Relaxed structures: Ag(111) on ZrO2-ended BaZrO3(001) (cubic perovskite structure)

The metal film is strained to fit the substrate, and the learned potential PET-MAD placed it. DFT then relaxed the substrate's upper half and the film's two nearest planes, with the rest of the film rigid.

The substrate's slab alone (10 Ba, 30 O and 10 Zr atoms), relaxed in r2SCAN+rVV10:
50
Lattice="4.1933 4.1933 0 -12.5798 8.3866 0 0 0 27.0993" pbc="T T F"
O -2.095 2.1 5.5
O 2.098 2.1 5.5
O -6.288 6.294 5.5
O -2.095 6.293 5.5
O -6.288 10.487 5.5
Ba -4.195 4.19 5.616
Ba -0.001 4.19 5.616
Ba 4.192 4.19 5.616
Ba -8.388 8.383 5.616
Ba -4.195 8.383 5.616
Zr -2.097 2.097 7.541
O 0 2.097 7.541
Zr 2.097 2.097 7.541
O -6.29 4.193 7.541
O -2.097 4.193 7.541
O 2.097 4.193 7.541
O -8.387 6.29 7.541
Zr -6.29 6.29 7.541
O -4.193 6.29 7.541
Zr -2.097 6.29 7.541
O 0 6.29 7.541
O -10.483 8.387 7.541
O -6.29 8.387 7.541
O -8.387 10.483 7.541
Zr -6.29 10.483 7.541
O -2.098 2.096 9.696
O 2.096 2.096 9.696
O -6.291 6.289 9.696
O -2.097 6.289 9.696
O -6.291 10.482 9.696
Ba -4.194 4.193 9.779
Ba 0 4.193 9.779
Ba 4.193 4.193 9.779
Ba -8.387 8.386 9.779
Ba -4.194 8.386 9.779
Zr -2.098 2.095 11.671
O -0.001 2.095 11.702
Zr 2.096 2.095 11.671
O -2.098 4.192 11.702
O 2.095 4.192 11.702
O -8.388 6.288 11.702
Zr -6.291 6.288 11.671
O -4.194 6.288 11.702
Zr -2.098 6.288 11.671
O -0.001 6.288 11.702
O -10.485 8.385 11.702
O -6.291 8.385 11.702
O -2.098 8.385 11.702
O -8.388 10.482 11.702
Zr -6.291 10.482 11.671

The strained film alone (48 Ag atoms), relaxed in r2SCAN+rVV10:
48
Lattice="4.1933 4.1933 0 -12.5798 8.3866 0 0 0 27.0993" pbc="T T F"
Ag -0.443 0.951 13.963
Ag 1.654 3.048 13.963
Ag -1.142 3.747 13.963
Ag -3.938 4.446 13.963
Ag -6.733 5.145 13.963
Ag 0.955 5.843 13.963
Ag -1.841 6.542 13.963
Ag -4.636 7.241 13.963
Ag -7.432 7.94 13.963
Ag -10.227 8.639 13.963
Ag -5.335 10.037 13.963
Ag -8.131 10.736 13.963
Ag 0.062 2.549 16.282
Ag -2.733 3.248 16.282
Ag -5.529 3.947 16.282
Ag 2.159 4.646 16.282
Ag -0.637 5.345 16.282
Ag -3.432 6.044 16.282
Ag -6.228 6.743 16.282
Ag -9.023 7.442 16.282
Ag -11.819 8.14 16.282
Ag -4.131 8.839 16.282
Ag -6.926 9.538 16.282
Ag -9.722 10.237 16.282
Ag 1.29 1.347 18.599
Ag -1.505 2.046 18.599
Ag 3.387 3.444 18.599
Ag 0.591 4.143 18.599
Ag -2.204 4.842 18.599
Ag -5 5.541 18.599
Ag -7.795 6.24 18.599
Ag -0.108 6.939 18.599
Ag -2.903 7.637 18.599
Ag -5.699 8.336 18.599
Ag -8.494 9.035 18.599
Ag -6.398 11.132 18.599
Ag -0.341 0.882 20.952
Ag 1.756 2.978 20.952
Ag -1.04 3.677 20.952
Ag -3.835 4.376 20.952
Ag -6.631 5.075 20.952
Ag 1.057 5.774 20.952
Ag -1.738 6.473 20.952
Ag -4.534 7.171 20.952
Ag -7.329 7.87 20.952
Ag -10.125 8.569 20.952
Ag -5.233 9.967 20.952
Ag -8.028 10.666 20.952
